Relaxed point defects in HfO2 (Pca21)

Each is one defect in a periodic cell, named by the atoms that it adds and removes. Nearby atoms may have rearranged, and its site needn't be the most stable one. Unless it was free, the lattice is the bulk crystal's, which may come from another functional.

One interstitial Ne atom (Hf24NeO48), relaxed in r2SCAN with the lattice free:
73
Lattice="-10.5145 -5.0486 -0.014 -5.2643 -10.0969 -5.0789 -5.2457 -10.1072 5.0802" pbc="T T T"
O -14.327 -15.314 -3.836
O -9.072 -10.259 -3.819
O -6.44 -9.877 -3.809
O -12.188 -12.641 -3.713
O -9.726 -12.914 -3.252
O -7.154 -12.257 -3.282
O -4.481 -7.862 -3.269
Hf -15.939 -16.324 -2.559
Hf -13.271 -14.027 -2.59
Hf -8.034 -8.894 -2.554
Hf -10.645 -16.363 -2.532
Hf -8.027 -13.946 -2.544
Hf -10.615 -11.249 -2.538
Ne -13.247 -11.454 -2.262
O -17.173 -19.973 -1.276
O -14.542 -15.349 -1.306
O -9.29 -15.31 -1.288
O -11.915 -14.961 -1.294
O -9.293 -10.275 -1.291
O -6.672 -9.912 -1.281
O -11.926 -9.828 -1.238
O -4.212 -5.073 -1.237
O -19.155 -23.008 -0.843
O -8.588 -12.936 -0.75
O -11.246 -12.275 -0.817
O -8.593 -7.915 -0.755
O -5.969 -7.246 -0.774
O -13.853 -18.011 -0.72
O -16.467 -17.324 -0.741
O -11.226 -17.325 -0.72
O -13.829 -13.007 -0.678
O -11.21 -7.191 -0.735
O -3.368 -2.788 -0.726
Hf -18.198 -21.379 -0.082
Hf -12.948 -21.351 -0.007
Hf -15.6 -19.011 0.007
Hf -10.32 -18.992 0.001
Hf -12.969 -16.321 -0.022
Hf -10.326 -13.953 -0.031
Hf -7.697 -11.269 -0.002
Hf -10.348 -8.889 -0.029
Hf -5.071 -8.919 -0.029
Hf -7.703 -6.254 -0.011
Hf -12.982 -11.259 0.067
Hf -5.208 -3.742 0.088
O -14.351 -15.355 1.25
O -9.087 -15.294 1.234
O -9.073 -10.257 1.24
O -16.969 -20.108 1.276
O -11.721 -14.928 1.253
O -11.707 -9.89 1.263
O -6.45 -9.92 1.26
O -3.814 -5.204 1.284
O -6.413 -5.005 1.26
O -9.781 -12.911 1.736
O -15.063 -18.026 1.819
O -12.421 -17.312 1.796
O -12.419 -12.263 1.766
O -7.163 -12.291 1.807
O -9.793 -7.898 1.791
O -4.542 -7.925 1.77
O -7.167 -7.264 1.811
Hf -15.923 -16.312 2.523
Hf -10.706 -16.276 2.54
Hf -13.313 -13.971 2.503
Hf -10.641 -11.239 2.489
Hf -8.044 -8.918 2.535
Hf -8.1 -13.906 2.588
O -14.573 -15.32 3.793
O -12.012 -14.966 3.809
O -9.3 -10.262 3.797
O -6.664 -9.892 3.802
O -11.216 -12.268 4.167
